Relaxed point defects in TiZrCu2GeSi (I4mm)

Each is one defect in a periodic cell, named by the atoms that it adds and removes. Nearby atoms may have rearranged, and its site needn't be the most stable one. Unless it was free, the lattice is the bulk crystal's, which may come from another functional.

One Zr vacancy (Cu18Ge9Si9Ti9Zr8), relaxed in r2SCAN:
53
Lattice="-5.551 -5.551 -6.6118 -5.551 5.551 -6.6118 5.551 5.551 -6.6118" pbc="T T T"
Zr -3.677 3.677 -15.588
Ge -1.727 1.727 -15.008
Ge -5.551 1.852 -14.988
Ge -1.852 5.551 -14.988
Cu -7.411 1.864 -13.253
Cu -3.691 1.864 -13.253
Cu -1.864 3.691 -13.253
Cu -1.864 7.411 -13.253
Cu -5.551 3.711 -13.227
Cu -3.711 5.551 -13.227
Si -1.845 1.845 -11.661
Si -5.551 1.851 -11.656
Si -1.851 5.551 -11.656
Ti -7.394 0 -11.09
Ti -3.708 0 -11.09
Ti 0 0 -11.053
Ti -3.688 3.688 -11.105
Ti 0 3.708 -11.09
Ti 0 7.394 -11.09
Zr -1.874 -1.874 -8.977
Zr -5.551 -1.846 -8.981
Zr -5.551 1.846 -8.981
Zr -1.874 1.874 -8.977
Zr 1.874 1.874 -8.977
Zr -1.846 5.551 -8.981
Zr 1.846 5.551 -8.981
Ge -3.824 -3.824 -8.396
Ge -3.699 0 -8.376
Ge 0 0 -8.372
Ge 0 3.699 -8.376
Ge -3.824 3.824 -8.396
Ge 3.824 3.824 -8.396
Cu -5.551 -3.669 -6.626
Cu -3.687 -1.86 -6.642
Cu -5.551 0 -6.625
Cu -1.84 0 -6.615
Cu 0 1.84 -6.615
Cu -3.687 1.86 -6.642
Cu -5.551 3.669 -6.626
Cu -1.86 3.687 -6.642
Cu 1.86 3.687 -6.642
Cu -3.669 5.551 -6.626
Cu 0 5.551 -6.625
Cu 3.669 5.551 -6.626
Si -3.706 -3.706 -5.05
Si -3.7 0 -5.045
Si -3.706 3.706 -5.05
Si 0 3.7 -5.045
Si 3.706 3.706 -5.05
Si 0 0 -4.921
Ti -1.864 -1.864 -4.493
Ti -1.864 1.864 -4.493
Ti 1.864 1.864 -4.493

One Ti vacancy (Cu18Ge9Si9Ti8Zr9), relaxed in r2SCAN:
53
Lattice="-5.551 -5.551 -6.6118 -5.551 5.551 -6.6118 5.551 5.551 -6.6118" pbc="T T T"
Zr -3.7 3.7 -15.587
Ge -1.847 1.847 -14.965
Ge -5.551 1.854 -14.996
Ge -1.854 5.551 -14.996
Cu -9.22 0 -13.216
Cu -1.882 0 -13.216
Cu -7.395 1.871 -13.23
Cu -3.707 1.871 -13.23
Cu 0 1.882 -13.216
Cu -5.551 3.701 -13.226
Cu -1.871 3.707 -13.23
Cu -3.701 5.551 -13.226
Cu -1.871 7.395 -13.23
Cu 0 9.22 -13.216
Si -1.837 1.837 -11.658
Si -5.551 1.858 -11.646
Si -1.858 5.551 -11.646
Ti -7.383 0 -11.096
Ti -3.719 0 -11.096
Ti -3.714 3.714 -11.084
Ti 0 3.719 -11.096
Ti 0 7.383 -11.096
Zr -1.851 -1.851 -8.976
Zr -5.551 -1.849 -8.975
Zr -5.551 1.849 -8.975
Zr -1.851 1.851 -8.976
Zr 1.851 1.851 -8.976
Zr -1.849 5.551 -8.975
Zr 1.849 5.551 -8.975
Ge -3.704 -3.704 -8.353
Ge -3.697 0 -8.384
Ge 0 0 -8.377
Ge -3.704 3.704 -8.353
Ge 0 3.697 -8.384
Ge 3.704 3.704 -8.353
Cu -3.68 -1.844 -6.619
Cu -5.551 0 -6.621
Cu -1.85 0 -6.614
Cu -3.68 1.844 -6.619
Cu 0 1.85 -6.614
Cu -1.844 3.68 -6.619
Cu 1.844 3.68 -6.619
Cu 0 5.551 -6.621
Si -3.714 -3.714 -5.046
Si -3.693 0 -5.035
Si 0 0 -5.042
Si -3.714 3.714 -5.046
Si 0 3.693 -5.035
Si 3.714 3.714 -5.046
Ti -1.838 -1.838 -4.472
Ti -1.838 1.838 -4.472
Ti 1.838 1.838 -4.472
Zr 0 0 -2.382

One Cu vacancy (Cu17Ge9Si9Ti9Zr9), relaxed in r2SCAN:
53
Lattice="-5.551 -5.551 -6.6118 -5.551 5.551 -6.6118 5.551 5.551 -6.6118" pbc="T T T"
Zr -7.406 3.694 -15.594
Zr -3.696 3.694 -15.594
Zr -3.696 7.401 -15.594
Ge -5.551 1.85 -14.989
Ge -1.849 5.55 -14.983
Ge -1.825 1.85 -14.946
Cu -7.402 1.85 -13.231
Cu -3.7 1.85 -13.231
Cu -5.551 3.7 -13.232
Cu -1.883 3.695 -13.231
Cu -3.709 5.56 -13.235
Cu -1.841 7.401 -13.234
Si -1.821 1.85 -11.676
Si -1.849 5.55 -11.655
Si -5.551 1.85 -11.644
Ti -7.404 0.004 -11.083
Ti -3.698 0.004 -11.083
Ti 0 0.01 -11.105
Ti -7.404 3.697 -11.083
Ti -3.698 3.697 -11.083
Ti 0 3.691 -11.105
Ti -3.69 7.401 -11.088
Ti 0 7.401 -11.093
Zr -5.551 -1.861 -8.964
Zr -5.551 1.85 -8.971
Zr -1.856 1.85 -8.982
Zr -1.855 5.558 -8.982
Zr 1.855 5.558 -8.982
Ge -3.702 -0.001 -8.372
Ge 0 0 -8.388
Ge -3.702 3.702 -8.372
Ge 0 3.701 -8.388
Ge 3.702 3.702 -8.372
Ge -3.726 -3.701 -8.334
Cu -3.668 -1.856 -6.619
Cu -5.551 -0.026 -6.623
Cu -1.842 0.009 -6.623
Cu -3.71 1.85 -6.622
Cu 0 1.85 -6.622
Cu -5.551 3.727 -6.623
Cu -1.842 3.691 -6.623
Cu 1.842 3.691 -6.623
Cu -3.668 5.556 -6.619
Cu 0 5.552 -6.62
Cu 3.668 5.556 -6.619
Si -3.73 -3.701 -5.064
Si -3.702 -0.001 -5.043
Si 0 0.003 -5.028
Si -3.702 3.702 -5.043
Si 0 3.698 -5.028
Si 3.702 3.702 -5.043
Ti -1.861 1.85 -4.476
Zr 0 0.011 -2.352

One Ge vacancy (Cu18Ge8Si9Ti9Zr9), relaxed in r2SCAN:
53
Lattice="-5.551 -5.551 -6.6118 -5.551 5.551 -6.6118 5.551 5.551 -6.6118" pbc="T T T"
Zr -3.786 3.786 -15.602
Ge -5.551 1.874 -14.974
Ge -1.884 1.884 -15.004
Ge -1.874 5.551 -14.974
Cu -7.394 1.861 -13.234
Cu -3.708 1.861 -13.234
Cu -5.551 3.739 -13.24
Cu -1.861 3.708 -13.234
Cu -3.739 5.551 -13.24
Cu -1.861 7.394 -13.234
Si -1.847 1.847 -11.669
Si -5.551 1.849 -11.646
Si -1.849 5.551 -11.646
Ti 0 0 -11.172
Ti -7.41 0 -11.087
Ti -3.692 0 -11.087
Ti -3.693 3.693 -11.089
Ti 0 3.692 -11.087
Ti 0 7.41 -11.087
Zr -5.551 -1.838 -8.976
Zr -1.765 -1.765 -8.99
Zr -5.551 1.838 -8.976
Zr -1.765 1.765 -8.99
Zr 1.765 1.765 -8.99
Zr -1.838 5.551 -8.976
Zr 1.838 5.551 -8.976
Ge -3.667 -3.667 -8.392
Ge -3.677 0 -8.362
Ge -3.667 3.667 -8.392
Ge 0 3.677 -8.362
Ge 3.667 3.667 -8.392
Cu -5.551 -3.687 -6.652
Cu -5.551 3.687 -6.652
Cu -3.687 5.551 -6.652
Cu 3.687 5.551 -6.652
Cu -3.69 -1.843 -6.622
Cu -5.551 0 -6.62
Cu -1.812 0 -6.628
Cu -3.69 1.843 -6.622
Cu 0 1.812 -6.628
Cu -1.843 3.69 -6.622
Cu 1.843 3.69 -6.622
Cu 0 5.551 -6.62
Si -3.704 -3.704 -5.057
Si 0 0 -5.052
Si -3.704 3.704 -5.057
Si 3.704 3.704 -5.057
Si -3.702 0 -5.034
Si 0 3.702 -5.034
Ti -1.858 -1.858 -4.477
Ti -1.858 1.858 -4.477
Ti 1.858 1.858 -4.477
Zr 0 0 -2.367

One Si vacancy (Cu18Ge9Si8Ti9Zr9), relaxed in r2SCAN:
53
Lattice="-5.551 -5.551 -6.6118 -5.551 5.551 -6.6118 5.551 5.551 -6.6118" pbc="T T T"
Zr -3.708 3.708 -15.578
Ge -1.836 1.836 -15.005
Ge -5.551 1.854 -14.983
Ge -1.854 5.551 -14.983
Cu -7.408 1.846 -13.248
Cu -3.695 1.846 -13.248
Cu -1.846 3.695 -13.248
Cu -1.846 7.408 -13.248
Cu -5.551 3.743 -13.132
Cu -3.743 5.551 -13.132
Si -1.825 1.825 -11.661
Si -5.551 1.87 -11.657
Si -1.87 5.551 -11.657
Ti -7.399 0 -11.098
Ti -3.703 0 -11.098
Ti -3.612 3.612 -11.067
Ti 0 3.703 -11.098
Ti 0 7.399 -11.098
Ti 0 0 -11.042
Zr -5.551 -1.838 -8.996
Zr -1.843 -1.843 -8.967
Zr -5.551 1.838 -8.996
Zr -1.843 1.843 -8.967
Zr 1.843 1.843 -8.967
Zr -1.838 5.551 -8.996
Zr 1.838 5.551 -8.996
Ge -3.715 -3.715 -8.393
Ge -3.697 0 -8.371
Ge -3.715 3.715 -8.393
Ge 0 3.697 -8.371
Ge 3.715 3.715 -8.393
Ge 0 0 -8.265
Cu -5.551 -3.718 -6.656
Cu -5.551 3.718 -6.656
Cu -3.718 5.551 -6.656
Cu 3.718 5.551 -6.656
Cu -3.705 -1.856 -6.636
Cu -5.551 0 -6.619
Cu -3.705 1.856 -6.636
Cu -1.856 3.705 -6.636
Cu 1.856 3.705 -6.636
Cu 0 5.551 -6.619
Cu -1.808 0 -6.52
Cu 0 1.808 -6.52
Si -3.726 -3.726 -5.049
Si -3.681 0 -5.045
Si -3.726 3.726 -5.049
Si 0 3.681 -5.045
Si 3.726 3.726 -5.049
Ti -1.939 -1.939 -4.455
Ti -1.939 1.939 -4.455
Ti 1.939 1.939 -4.455
Zr 0 0 -2.584
